Relaxed structures: Pm-3m SrTiO3(100) on Pa-3 PtAs2(100)

5 cells of SrTiO3(100) on 2 of PtAs2(100), with [02-1] along [011]; the film is strained by −2.8% and −2.8% in the plane and +2.0% along its normal. The learned potential PET-MAD placed the film on the substrate, for up to three pairs of terminations. DFT then relaxed up to 6 Å on each side of the interface, with the rest of the substrate held and the rest of the film rigid, and the same atoms of each slab alone.

The interface (64 As, 75 O, 32 Pt, 25 Sr and 25 Ti atoms), relaxed in r2SCAN+rVV10:
221
Lattice="5.9958 5.9958 0 -5.9958 5.9958 0 0 0 56" pbc="T T F"
As -0.77 0.824 6.549
As -2.232 3.82 6.547
As 3.763 3.82 6.547
As -0.77 6.82 6.549
Pt -0.061 3.022 7.328
Pt -2.938 6.016 7.329
Pt 3.057 6.016 7.329
Pt -0.061 9.018 7.328
As 2.292 2.333 7.785
As -5.292 5.333 7.785
As 0.703 5.333 7.785
As 2.292 8.329 7.785
As -0.705 2.29 9.539
As -2.296 5.289 9.544
As 3.699 5.289 9.544
As -0.705 8.286 9.539
Pt 2.99 2.991 10.19
Pt -5.99 5.99 10.19
Pt 0.006 5.99 10.19
Pt 2.99 8.987 10.19
As 0.707 3.704 10.878
As -3.709 6.702 10.88
As 2.287 6.702 10.88
As 0.707 9.699 10.878
As -0.697 0.697 12.49
As -2.301 3.695 12.49
As 3.695 3.695 12.49
As -0.697 6.693 12.49
Pt 0 2.998 13.187
Pt -2.998 5.996 13.187
Pt 2.998 5.996 13.187
Pt 0 8.994 13.187
As 2.301 2.301 13.884
As -5.299 5.299 13.884
As 0.697 5.299 13.884
As 2.301 8.296 13.884
As -0.697 2.301 15.488
As -2.301 5.299 15.488
As 3.695 5.299 15.488
As -0.697 8.296 15.488
Pt 0 0 16.185
Pt -2.998 2.998 16.185
Pt 2.998 2.998 16.185
Pt 0 5.996 16.185
As 0.697 3.695 16.882
As -3.695 6.693 16.882
As 2.301 6.693 16.882
As 0.697 9.691 16.882
As -0.697 0.697 18.486
As -2.301 3.695 18.486
As 3.695 3.695 18.486
As -0.697 6.693 18.486
Pt 0 2.998 19.183
Pt -2.998 5.996 19.183
Pt 2.998 5.996 19.183
Pt 0 8.994 19.183
As 2.301 2.301 19.88
As -5.299 5.299 19.88
As 0.697 5.299 19.88
As 2.301 8.296 19.88
As -0.697 2.301 21.483
As -2.301 5.299 21.483
As 3.695 5.299 21.483
As -0.697 8.296 21.483
Pt 0 0 22.181
Pt -2.998 2.998 22.181
Pt 2.998 2.998 22.181
Pt 0 5.996 22.181
As 0.697 3.695 22.878
As -3.695 6.693 22.878
As 2.301 6.693 22.878
As 0.697 9.691 22.878
As -0.698 0.698 24.492
As -2.298 3.7 24.488
As 3.695 3.698 24.492
As -0.699 6.699 24.488
Pt -0.012 2.997 25.179
Pt -2.984 5.999 25.18
Pt 3.009 5.998 25.189
Pt -0.013 8.998 25.189
As 0.701 5.277 25.851
As -3.708 8.271 25.853
As 2.296 8.281 25.854
As 0.712 11.274 25.855
As -0.689 2.46 27.557
As -2.295 5.462 27.559
As 3.693 5.458 27.569
As -0.711 8.457 27.567
Pt 0.042 0.162 28.004
Pt -3.036 3.148 27.997
Pt 2.955 3.164 28.011
Pt 0.04 6.154 28.003
As 0.769 3.972 28.801
As -3.77 6.979 28.786
As 2.22 6.963 28.803
As 0.786 9.971 28.764
O 0.391 1.651 31.594
O 1.655 5.245 31.621
O -1.93 6.434 31.594
O 2.86 8.877 31.606
O -0.821 10.041 31.6
Sr 2.82 2.849 31.715
Sr -0.776 4.058 31.732
Sr -4.369 5.255 31.745
Sr 4.025 6.455 31.714
Sr 0.431 7.647 31.721
Ti 0.424 1.654 33.529
Ti 1.634 5.251 33.534
Ti -1.965 6.45 33.532
Ti 2.83 8.852 33.53
Ti -0.776 10.045 33.528
O -1.37 2.251 33.604
O 1.03 3.449 33.58
O -2.574 4.657 33.604
O 3.43 4.653 33.615
O -0.167 5.848 33.59
O 5.832 5.845 33.58
O -3.765 7.054 33.553
O 2.229 7.054 33.574
O -1.368 8.245 33.588
O 1.025 9.443 33.56
O 0.438 1.647 35.577
Sr 2.829 2.852 35.581
Sr -0.769 4.052 35.583
Sr -4.368 5.248 35.583
O 1.626 5.252 35.585
Sr 4.027 6.447 35.582
O -1.973 6.454 35.579
Sr 0.43 7.649 35.582
O 2.819 8.848 35.582
O -0.76 10.043 35.582
Ti 0.43 1.652 37.545
O -1.369 2.252 37.545
O 1.029 3.451 37.545
O -2.568 4.65 37.545
O 3.428 4.65 37.545
Ti 1.629 5.25 37.545
O -0.17 5.849 37.545
O 5.826 5.849 37.545
Ti -1.968 6.449 37.545
O -3.767 7.048 37.545
O 2.229 7.048 37.545
O -1.369 8.247 37.545
Ti 2.828 8.847 37.545
O 1.029 9.447 37.545
Ti -0.769 10.046 37.545
O 0.43 1.652 39.535
Sr 2.828 2.851 39.535
Sr -0.769 4.05 39.535
Sr -4.367 5.25 39.535
O 1.629 5.25 39.535
O -1.968 6.449 39.535
Sr 4.027 6.449 39.535
Sr 0.43 7.648 39.535
O 2.828 8.847 39.535
O -0.769 10.046 39.535
Ti 0.43 1.652 41.526
O -1.369 2.252 41.526
O 1.029 3.451 41.526
O -2.568 4.65 41.526
O 3.428 4.65 41.526
Ti 1.629 5.25 41.526
O -0.17 5.849 41.526
O 5.826 5.849 41.526
Ti -1.968 6.449 41.526
O -3.767 7.048 41.526
O 2.229 7.048 41.526
O -1.369 8.247 41.526
Ti 2.828 8.847 41.526
O 1.029 9.447 41.526
Ti -0.769 10.046 41.526
O 0.43 1.652 43.517
Sr 2.828 2.851 43.517
Sr -0.769 4.05 43.517
Sr -4.367 5.25 43.517
O 1.629 5.25 43.517
O -1.968 6.449 43.517
Sr 4.027 6.449 43.517
Sr 0.43 7.648 43.517
O 2.828 8.847 43.517
O -0.769 10.046 43.517
Ti 0.422 1.651 45.475
O -1.364 2.254 45.497
O 1.04 3.449 45.496
O -2.557 4.649 45.496
O 3.433 4.653 45.497
Ti 1.621 5.248 45.475
O 5.837 5.848 45.496
O -0.165 5.852 45.497
Ti -1.977 6.447 45.475
O 2.24 7.047 45.496
O -3.762 7.051 45.497
O -1.358 8.246 45.496
Ti 2.82 8.846 45.475
O 1.035 9.449 45.497
Ti -0.778 10.045 45.475
O 0.433 1.652 47.476
O 1.632 5.25 47.476
O -1.966 6.449 47.476
O 2.831 8.847 47.476
O -0.767 10.046 47.476
Sr 2.825 2.852 47.563
Sr -0.773 4.051 47.563
Sr -4.37 5.251 47.563
Sr 4.024 6.45 47.563
Sr 0.426 7.649 47.563
Ti 0.425 1.654 49.346
Ti 1.624 5.252 49.346
Ti -1.974 6.451 49.346
Ti 2.823 8.849 49.346
Ti -0.774 10.048 49.346
O -1.362 2.25 49.458
O 1.039 3.449 49.463
O -2.558 4.648 49.463
O 3.434 4.648 49.458
O -0.163 5.847 49.458
O 5.836 5.847 49.463
O -3.761 7.046 49.458
O 2.239 7.046 49.463
O -1.359 8.245 49.463
O 1.036 9.445 49.458

The strained slab of Pm-3m SrTiO3(100) alone (75 O, 25 Sr and 25 Ti atoms), relaxed in r2SCAN+rVV10:
125
Lattice="5.9958 5.9958 0 -5.9958 5.9958 0 0 0 32" pbc="T T F"
O 0.431 1.636 7.058
O 1.63 5.234 7.058
O -1.967 6.433 7.058
O 2.829 8.831 7.058
O -0.768 10.03 7.058
Sr 2.828 2.837 7.23
Sr -0.77 4.036 7.23
Sr -4.367 5.235 7.23
Sr 4.027 6.434 7.23
Sr 0.429 7.633 7.23
Ti 0.43 1.637 9.006
O -1.368 2.236 9.046
O 1.032 3.435 9.046
O -2.566 4.634 9.046
O 3.429 4.634 9.046
Ti 1.629 5.234 9.006
O -0.169 5.833 9.046
O 5.828 5.833 9.046
Ti -1.969 6.434 9.006
O -3.766 7.033 9.046
O 2.231 7.032 9.046
O -1.367 8.232 9.046
Ti 2.828 8.832 9.006
O 1.031 9.431 9.046
Ti -0.77 10.031 9.006
O 0.431 1.637 11.038
O 1.63 5.234 11.038
O -1.968 6.433 11.038
O 2.829 8.832 11.038
O -0.768 10.031 11.038
Sr 2.829 2.836 11.07
Sr -0.769 4.035 11.07
Sr -4.366 5.234 11.07
Sr 4.028 6.434 11.07
Sr 0.43 7.633 11.07
Ti 0.431 1.637 13.016
O -1.368 2.236 13.016
O 1.03 3.436 13.016
O -2.567 4.635 13.016
O 3.429 4.635 13.016
Ti 1.63 5.234 13.016
O -0.169 5.834 13.016
O 5.827 5.834 13.016
Ti -1.968 6.433 13.016
O -3.766 7.033 13.016
O 2.229 7.033 13.016
O -1.368 8.232 13.016
Ti 2.829 8.832 13.016
O 1.03 9.431 13.016
Ti -0.768 10.031 13.016
O 0.431 1.637 15.007
Sr 2.829 2.836 15.007
Sr -0.768 4.035 15.007
Sr -4.366 5.234 15.007
O 1.63 5.234 15.007
O -1.968 6.433 15.007
Sr 4.028 6.433 15.007
Sr 0.431 7.633 15.007
O 2.829 8.832 15.007
O -0.768 10.031 15.007
Ti 0.431 1.637 16.998
O -1.368 2.236 16.998
O 1.03 3.436 16.998
O -2.567 4.635 16.998
O 3.429 4.635 16.998
Ti 1.63 5.234 16.998
O -0.169 5.834 16.998
O 5.827 5.834 16.998
Ti -1.968 6.433 16.998
O -3.766 7.033 16.998
O 2.229 7.033 16.998
O -1.368 8.232 16.998
Ti 2.829 8.832 16.998
O 1.03 9.431 16.998
Ti -0.768 10.031 16.998
O 0.431 1.637 18.988
Sr 2.829 2.836 18.988
Sr -0.768 4.035 18.988
Sr -4.366 5.234 18.988
O 1.63 5.234 18.988
O -1.968 6.433 18.988
Sr 4.028 6.433 18.988
Sr 0.431 7.633 18.988
O 2.829 8.832 18.988
O -0.768 10.031 18.988
Ti 0.423 1.635 20.947
Ti 1.622 5.233 20.947
Ti -1.976 6.432 20.947
Ti 2.821 8.83 20.947
Ti -0.777 10.03 20.947
O -1.363 2.239 20.968
O 1.041 3.434 20.968
O -2.556 4.633 20.968
O 3.434 4.637 20.968
O -0.164 5.837 20.968
O -3.761 7.036 20.968
O 2.24 7.032 20.968
O -1.357 8.231 20.968
O 1.036 9.434 20.968
O -0.158 11.828 20.968
O 0.434 1.637 22.948
O 1.633 5.234 22.948
O -1.965 6.434 22.948
O 2.832 8.832 22.948
O -0.766 10.031 22.948
Sr 2.826 2.837 23.035
Sr -0.772 4.036 23.035
Sr -4.369 5.235 23.035
Sr 4.025 6.434 23.035
Sr 0.427 7.634 23.035
Ti 0.426 1.639 24.818
Ti 1.625 5.237 24.818
Ti -1.973 6.436 24.818
Ti 2.824 8.834 24.818
Ti -0.773 10.033 24.818
O -1.361 2.235 24.93
O 1.04 3.434 24.935
O -2.557 4.633 24.935
O 3.435 4.633 24.93
O -0.162 5.832 24.93
O -3.76 7.031 24.93
O 2.24 7.031 24.935
O -1.358 8.23 24.935
O 1.037 9.43 24.93
O -0.159 11.828 24.935

The interface (64 As, 75 O, 32 Pt, 25 Sr and 25 Ti atoms), relaxed in r2SCAN+rVV10:
221
Lattice="5.9958 5.9958 0 -5.9958 5.9958 0 0 0 56" pbc="T T F"
As -0.77 0.824 6.713
As -2.232 3.82 6.711
As 3.763 3.82 6.711
As -0.77 6.82 6.713
Pt -0.061 3.022 7.491
Pt -2.938 6.016 7.492
Pt 3.057 6.016 7.492
Pt -0.061 9.018 7.491
As 2.292 2.333 7.949
As -5.292 5.333 7.948
As 0.703 5.333 7.948
As 2.292 8.329 7.949
As -0.705 2.29 9.703
As -2.296 5.289 9.707
As 3.699 5.289 9.707
As -0.705 8.286 9.703
Pt 2.99 2.991 10.354
Pt -5.99 5.99 10.354
Pt 0.006 5.99 10.354
Pt 2.99 8.987 10.354
As 0.707 3.704 11.042
As -3.709 6.702 11.044
As 2.287 6.702 11.044
As 0.707 9.699 11.042
As -0.697 0.697 12.653
As -2.301 3.695 12.653
As 3.695 3.695 12.653
As -0.697 6.693 12.653
Pt 0 2.998 13.351
Pt -2.998 5.996 13.351
Pt 2.998 5.996 13.351
Pt 0 8.994 13.351
As 2.301 2.301 14.048
As -5.299 5.299 14.048
As 0.697 5.299 14.048
As 2.301 8.296 14.048
As -0.697 2.301 15.651
As -2.301 5.299 15.651
As 3.695 5.299 15.651
As -0.697 8.296 15.651
Pt 0 0 16.349
Pt -2.998 2.998 16.349
Pt 2.998 2.998 16.349
Pt 0 5.996 16.349
As 0.697 3.695 17.046
As -3.695 6.693 17.046
As 2.301 6.693 17.046
As 0.697 9.691 17.046
As -0.697 0.697 18.649
As -2.301 3.695 18.649
As 3.695 3.695 18.649
As -0.697 6.693 18.649
Pt 0 2.998 19.346
Pt -2.998 5.996 19.346
Pt 2.998 5.996 19.346
Pt 0 8.994 19.346
As 2.301 2.301 20.044
As -5.299 5.299 20.044
As 0.697 5.299 20.044
As 2.301 8.296 20.044
As -0.697 2.301 21.647
As -2.301 5.299 21.647
As 3.695 5.299 21.647
As -0.697 8.296 21.647
Pt 0 0 22.344
Pt -2.998 2.998 22.344
Pt 2.998 2.998 22.344
Pt 0 5.996 22.344
As 0.697 3.695 23.041
As -3.695 6.693 23.041
As 2.301 6.693 23.041
As 0.697 9.691 23.041
As -0.698 0.717 24.647
As 3.694 3.703 24.647
As -0.697 6.69 24.647
As -2.302 3.706 24.655
Pt 3.014 5.989 25.32
Pt -0.02 8.994 25.34
Pt 0.007 3.016 25.36
Pt -2.987 6 25.363
As 0.719 5.3 26.007
As -3.69 8.29 26.032
As 2.281 8.267 25.988
As 0.702 11.28 25.995
As -0.747 2.387 27.718
As -2.291 5.41 27.742
As 3.678 5.391 27.717
As -0.702 8.403 27.716
Pt 0.005 0.11 28.197
Pt -3.053 3.107 28.152
Pt 0.028 6.136 28.239
Pt 2.957 3.095 28.27
As -3.782 6.87 28.941
As 2.217 6.926 28.934
As 0.779 9.909 28.927
As 0.666 3.921 28.977
O -0.078 3.872 30.634
O 4.555 6.477 31.424
Ti -0.828 2.191 31.534
O -2.589 2.951 31.539
O 2.137 5.188 31.516
Ti 0.4 5.936 31.483
O -1.455 6.288 31.488
Ti -3.195 7.074 31.51
O -2.565 8.825 31.471
Ti 1.607 9.53 31.512
Ti 3.981 4.629 31.635
O -3.895 5.264 31.619
O 0.935 7.641 31.611
O 0.979 1.689 31.679
O -0.265 10.061 31.751
O -0.834 2.387 33.409
O 0.309 5.682 33.393
Sr -5.602 5.863 33.437
Sr 2.753 7.073 33.405
Sr -0.808 8.234 33.43
Sr 1.599 3.429 33.458
Sr -2.081 4.68 33.458
O 3.885 4.684 33.485
O -3.167 7.058 33.506
O 1.599 9.432 33.511
O 0.962 1.651 35.436
O 4.573 6.456 35.405
Ti -3.222 7.048 35.446
O 0.957 7.625 35.396
Ti 1.568 9.444 35.43
Ti -0.833 2.26 35.481
O -2.629 2.835 35.486
O -0.23 4.041 35.491
Ti 3.966 4.652 35.491
O -3.83 5.248 35.462
O 2.163 5.258 35.479
Ti 0.366 5.835 35.467
O -1.422 6.442 35.48
O -2.637 8.86 35.467
O -0.243 10.04 35.452
O -0.831 2.249 37.435
Sr 1.567 3.448 37.435
Sr -2.03 4.647 37.435
O 3.966 4.647 37.435
Sr -5.628 5.846 37.435
O 0.368 5.846 37.435
O -3.229 7.045 37.435
Sr 2.767 7.045 37.435
Sr -0.831 8.244 37.435
O 1.567 9.444 37.435
O 0.968 1.649 39.426
Ti -0.831 2.249 39.426
O -2.63 2.848 39.426
O -0.231 4.047 39.426
Ti 3.966 4.647 39.426
O -3.829 5.247 39.426
O 2.167 5.247 39.426
Ti 0.368 5.846 39.426
O -1.431 6.446 39.426
O 4.565 6.446 39.426
Ti -3.229 7.045 39.426
O 0.968 7.645 39.426
O -2.63 8.844 39.426
Ti 1.567 9.444 39.426
O -0.231 10.043 39.426
O -0.831 2.249 41.417
Sr 1.567 3.448 41.417
Sr -2.03 4.647 41.417
O 3.966 4.647 41.417
Sr -5.628 5.846 41.417
O 0.368 5.846 41.417
O -3.229 7.045 41.417
Sr 2.767 7.045 41.417
Sr -0.831 8.244 41.417
O 1.567 9.444 41.417
O 0.968 1.649 43.407
Ti -0.831 2.249 43.407
O -2.63 2.848 43.407
O -0.231 4.047 43.407
Ti 3.966 4.647 43.407
O -3.829 5.247 43.407
O 2.167 5.247 43.407
Ti 0.368 5.846 43.407
O -1.431 6.446 43.407
O 4.565 6.446 43.407
Ti -3.229 7.045 43.407
O 0.968 7.645 43.407
O -2.63 8.844 43.407
Ti 1.567 9.444 43.407
O -0.231 10.043 43.407
Sr 1.568 3.449 45.348
Sr -2.03 4.648 45.348
Sr -5.627 5.848 45.348
Sr 2.767 7.047 45.348
Sr -0.831 8.246 45.348
O -0.831 2.248 45.379
O 3.966 4.646 45.379
O 0.368 5.845 45.379
O -3.229 7.045 45.379
O 1.567 9.443 45.379
O 0.967 1.646 47.377
Ti -0.832 2.25 47.416
O -2.63 2.846 47.377
O -0.231 4.046 47.377
Ti 3.965 4.648 47.416
O -3.828 5.245 47.377
O 2.166 5.244 47.377
Ti 0.367 5.847 47.416
O -1.431 6.443 47.377
O 4.566 6.445 47.377
Ti -3.23 7.047 47.416
O 0.968 7.644 47.377
O -2.629 8.843 47.377
Ti 1.567 9.445 47.416
O -0.232 10.04 47.377
Sr 1.567 3.451 49.192
Sr -2.031 4.65 49.192
Sr -5.628 5.85 49.192
Sr 2.766 7.049 49.192
Sr -0.832 8.248 49.192
O -0.831 2.247 49.36
O 3.966 4.645 49.36
O 0.368 5.844 49.36
O -3.229 7.043 49.36
O 1.567 9.441 49.36

The strained slab of Pm-3m SrTiO3(100) alone (75 O, 25 Sr and 25 Ti atoms), relaxed in r2SCAN+rVV10:
125
Lattice="5.9958 5.9958 0 -5.9958 5.9958 0 0 0 32" pbc="T T F"
O 1.022 1.589 7.074
O -2.576 2.788 7.074
O -0.176 3.987 7.074
O -3.773 5.186 7.073
O 2.221 5.186 7.074
O -1.377 6.386 7.075
O 4.621 6.385 7.073
O 1.023 7.584 7.073
O -2.574 8.783 7.074
O -0.177 9.983 7.074
Ti -0.781 2.189 7.175
Ti 4.016 4.587 7.175
Ti 0.418 5.786 7.175
Ti -3.179 6.985 7.175
Ti 1.617 9.384 7.175
Sr 1.619 3.388 8.947
Sr -1.979 4.587 8.948
Sr -5.576 5.786 8.946
Sr 2.818 6.985 8.947
Sr -0.779 8.184 8.946
O -0.779 2.188 9.047
O 4.017 4.587 9.047
O 0.42 5.786 9.047
O -3.178 6.985 9.047
O 1.619 9.384 9.047
O 1.018 1.59 11.037
Ti -0.778 2.188 11.049
O -2.58 2.789 11.036
O -0.182 3.988 11.036
Ti 4.019 4.586 11.049
O -3.78 5.187 11.037
O 2.217 5.187 11.037
Ti 0.421 5.785 11.049
O -1.381 6.386 11.037
O 4.615 6.386 11.037
Ti -3.177 6.984 11.049
O 1.017 7.585 11.037
O -2.58 8.784 11.036
Ti 1.62 9.382 11.049
O -0.182 9.983 11.037
O -0.781 2.189 13.012
Sr 1.618 3.388 13.012
Sr -1.98 4.587 13.012
O 4.016 4.587 13.012
Sr -5.577 5.786 13.012
O 0.418 5.786 13.012
O -3.179 6.985 13.012
Sr 2.817 6.985 13.012
Sr -0.781 8.184 13.012
O 1.618 9.383 13.012
O 1.018 1.589 15.003
Ti -0.781 2.189 15.003
O -2.579 2.788 15.003
O -0.181 3.987 15.003
Ti 4.016 4.587 15.003
O -3.779 5.186 15.003
O 2.217 5.187 15.003
Ti 0.418 5.786 15.003
O -1.38 6.386 15.003
O 4.615 6.386 15.003
Ti -3.179 6.985 15.003
O 1.018 7.585 15.003
O -2.579 8.784 15.003
Ti 1.618 9.383 15.003
O -0.181 9.983 15.003
O -0.781 2.189 16.993
Sr 1.618 3.388 16.993
Sr -1.98 4.587 16.993
O 4.016 4.587 16.993
Sr -5.577 5.786 16.993
O 0.418 5.786 16.993
O -3.179 6.985 16.993
Sr 2.817 6.985 16.993
Sr -0.781 8.184 16.993
O 1.618 9.383 16.993
O 1.018 1.589 18.984
Ti -0.781 2.189 18.984
O -2.579 2.788 18.984
O -0.181 3.987 18.984
Ti 4.016 4.587 18.984
O -3.779 5.186 18.984
O 2.217 5.187 18.984
Ti 0.418 5.786 18.984
O -1.38 6.386 18.984
O 4.615 6.386 18.984
Ti -3.179 6.985 18.984
O 1.018 7.585 18.984
O -2.579 8.784 18.984
Ti 1.618 9.383 18.984
O -0.181 9.983 18.984
Sr 1.618 3.389 20.925
Sr -1.98 4.588 20.925
Sr -5.577 5.788 20.925
Sr 2.817 6.987 20.925
Sr -0.78 8.186 20.925
O -0.781 2.188 20.955
O 4.016 4.586 20.955
O 0.418 5.785 20.955
O -3.179 6.985 20.955
O 1.618 9.383 20.955
O 1.017 1.586 22.954
Ti -0.782 2.19 22.993
O -2.58 2.785 22.954
O -0.181 3.986 22.953
Ti 4.015 4.588 22.993
O -3.778 5.185 22.953
O 2.216 5.184 22.954
Ti 0.418 5.787 22.993
O -1.381 6.383 22.954
O 4.616 6.385 22.953
Ti -3.18 6.987 22.993
O 1.018 7.584 22.953
O -2.579 8.783 22.953
Ti 1.617 9.385 22.993
O -0.182 9.98 22.954
Sr 1.617 3.391 24.768
Sr -1.981 4.59 24.768
Sr -5.578 5.79 24.768
Sr 2.816 6.989 24.768
Sr -0.782 8.188 24.768
O -0.781 2.187 24.937
O 4.016 4.585 24.937
O 0.418 5.784 24.937
O -3.179 6.983 24.937
O 1.618 9.381 24.937
